Relaxed point defects in ScIrSi2 (Pnma)

Each is one defect in a periodic cell, named by the atoms that it adds and removes. Nearby atoms may have rearranged, and its site needn't be the most stable one. Unless it was free, the lattice is the bulk crystal's, which may come from another functional.

One Sc vacancy (Ir16Sc15Si32), relaxed in r2SCAN:
63
Lattice="-6.3213 -8.0932 0 6.3213 -8.0932 0 6.3213 0 9.5217" pbc="T T T"
Si -1.703 -11.11 0.249
Si -1.676 -7.082 0.243
Si 4.663 -7.082 0.215
Si -1.703 -3.053 0.249
Ir -0.59 -13.121 0.918
Ir -0.553 -9.104 0.938
Ir 5.732 -9.136 0.918
Ir -0.553 -5.059 0.938
Si 3.391 -9.092 1.535
Si 3.391 -5.071 1.535
Si 3.356 -13.182 1.55
Si -2.965 -9.075 1.55
Sc 1.494 -11.129 1.762
Sc 1.477 -7.082 1.764
Sc 1.494 -3.034 1.762
Sc -1.65 -11.148 2.999
Sc 4.671 -11.108 2.999
Sc -1.715 -7.082 2.999
Sc 4.688 -7.082 2.979
Si 0.301 -13.241 3.154
Si 0.24 -9.105 3.239
Si 6.622 -9.016 3.154
Si 0.24 -5.058 3.239
Ir 2.624 -13.112 3.847
Ir 2.6 -9.098 3.836
Ir 2.6 -5.066 3.836
Ir 2.624 -1.051 3.847
Si 7.801 -7.082 4.359
Si 1.47 -11.123 4.523
Si 1.482 -7.082 4.534
Si 1.47 -3.04 4.523
Si 4.852 -13.141 5.002
Si -1.47 -9.116 5.002
Si 4.888 -9.096 4.981
Si 4.888 -5.067 4.981
Ir 3.724 -15.175 5.678
Ir 3.734 -11.105 5.7
Ir 3.735 -7.082 5.691
Ir 3.734 -3.058 5.7
Si 6.086 -11.126 6.292
Si -0.249 -7.082 6.29
Si 6.103 -7.082 6.257
Si 6.086 -3.038 6.292
Sc 1.671 -9.102 6.544
Sc 8 -9.088 6.506
Sc 1.671 -5.061 6.544
Sc 8 -5.075 6.506
Sc 4.825 -13.141 7.754
Sc 4.851 -9.096 7.75
Sc 4.851 -5.067 7.75
Sc 4.825 -1.023 7.754
Si 2.913 -11.116 7.997
Si 9.235 -11.141 7.997
Si 2.913 -7.082 8.009
Si 9.242 -7.082 7.989
Ir 0.529 -7.082 8.546
Ir 6.886 -11.148 8.593
Ir 6.878 -7.082 8.585
Ir 6.886 -3.015 8.593
Si 7.995 -9.114 9.278
Si 7.995 -5.049 9.278
Si 7.963 -13.225 9.378
Si 1.642 -9.032 9.378

One Ir vacancy (Ir15Sc16Si32), relaxed in r2SCAN:
63
Lattice="-6.3213 -8.0932 0 6.3213 -8.0932 0 6.3213 0 9.5217" pbc="T T T"
Si -1.703 -11.129 0.249
Si -1.703 -3.034 0.249
Si -1.601 -7.082 0.282
Si 4.617 -7.082 0.254
Ir -0.562 -13.157 0.923
Ir -0.528 -9.12 0.949
Ir 5.759 -9.099 0.923
Ir -0.528 -5.043 0.949
Si -2.891 -9.103 1.523
Si 3.404 -9.105 1.527
Si -2.891 -5.06 1.523
Si 3.404 -5.058 1.527
Sc 1.518 -15.175 1.741
Sc 1.454 -7.082 1.722
Sc 1.492 -11.136 1.761
Sc 1.492 -3.027 1.761
Sc -1.676 -11.135 3.004
Sc 4.646 -11.122 3.004
Sc -1.662 -7.082 3.028
Sc 4.66 -7.082 2.999
Si 0.248 -13.154 3.225
Si 0.244 -9.119 3.249
Si 6.57 -9.102 3.225
Si 0.244 -5.045 3.249
Ir 2.606 -13.155 3.825
Ir 2.593 -9.1 3.82
Ir 2.593 -5.063 3.82
Ir 2.606 -1.008 3.825
Si 1.456 -11.128 4.512
Si 1.434 -7.082 4.504
Si 7.768 -7.082 4.489
Si 1.456 -3.036 4.512
Si 4.84 -13.153 5.02
Si -1.481 -9.104 5.02
Si 4.831 -9.102 4.994
Si 4.831 -5.061 4.994
Ir 3.712 -11.125 5.701
Ir 3.692 -7.082 5.678
Ir 3.712 -3.038 5.701
Ir 3.671 -15.175 5.757
Si 6.074 -7.082 6.228
Si 6.066 -11.124 6.28
Si -0.272 -7.082 6.289
Si 6.066 -3.039 6.28
Sc 1.665 -9.097 6.522
Sc 7.993 -9.131 6.51
Sc 1.665 -5.066 6.522
Sc 7.993 -5.033 6.51
Sc 4.838 -13.154 7.761
Sc 4.861 -9.05 7.757
Sc 4.861 -5.114 7.757
Sc 4.838 -1.01 7.761
Si 2.928 -11.094 8.008
Si 2.924 -7.082 8.001
Si 2.928 -3.069 8.008
Si 9.081 -7.082 8.114
Ir 6.879 -11.088 8.58
Ir 0.56 -7.082 8.582
Ir 6.879 -3.075 8.58
Si 8.016 -13.14 9.27
Si 1.695 -9.116 9.27
Si 7.989 -9.068 9.295
Si 7.989 -5.095 9.295

One Si vacancy (Ir16Sc16Si31), relaxed in r2SCAN:
63
Lattice="-6.3213 -8.0932 0 6.3213 -8.0932 0 6.3213 0 9.5217" pbc="T T T"
Si -1.683 -11.151 0.223
Si 4.477 -7.082 0.226
Si -1.683 -3.013 0.223
Si -1.533 -7.082 0.263
Ir -0.592 -13.189 0.917
Ir 5.729 -9.067 0.917
Ir -0.553 -9.144 0.964
Ir -0.553 -5.019 0.964
Si -2.917 -9.115 1.518
Si -2.917 -5.049 1.518
Si 3.388 -9.143 1.569
Si 3.388 -5.02 1.569
Sc 1.503 -15.175 1.734
Sc 1.477 -11.108 1.745
Sc 1.501 -7.082 1.678
Sc 1.477 -3.055 1.745
Sc -1.671 -11.126 3.01
Sc 4.651 -11.131 3.01
Sc -1.668 -7.082 2.998
Sc 4.658 -7.082 3.004
Si 0.24 -13.152 3.208
Si 0.238 -9.113 3.249
Si 6.561 -9.105 3.208
Si 0.238 -5.05 3.249
Ir 2.593 -13.14 3.804
Ir 2.589 -9.102 3.849
Ir 2.589 -5.061 3.849
Ir 2.593 -1.024 3.804
Si 1.442 -11.13 4.514
Si 1.447 -7.082 4.496
Si 7.802 -7.082 4.489
Si 1.442 -3.033 4.514
Si 4.832 -13.153 4.999
Si -1.489 -9.103 4.999
Si 4.83 -9.104 4.989
Si 4.83 -5.059 4.989
Ir 3.727 -15.175 5.641
Ir 3.71 -11.124 5.7
Ir 3.711 -7.082 5.694
Ir 3.71 -3.04 5.7
Si 6.113 -7.082 6.221
Si 6.063 -11.135 6.294
Si -0.273 -7.082 6.282
Si 6.063 -3.028 6.294
Sc 1.646 -9.084 6.52
Sc 8.036 -9.106 6.512
Sc 1.646 -5.079 6.52
Sc 8.036 -5.058 6.512
Sc 4.752 -13.208 7.737
Sc 4.752 -0.955 7.737
Sc 4.864 -9.04 7.76
Sc 4.864 -5.123 7.76
Si 2.923 -11.033 7.999
Si 2.916 -7.082 8.012
Si 2.923 -3.131 7.999
Ir 8.882 -7.082 8.278
Ir 6.878 -11.082 8.575
Ir 0.523 -7.082 8.581
Ir 6.878 -3.082 8.575
Si 7.969 -13.141 9.279
Si 1.648 -9.116 9.279
Si 7.949 -9.021 9.297
Si 7.949 -5.142 9.297
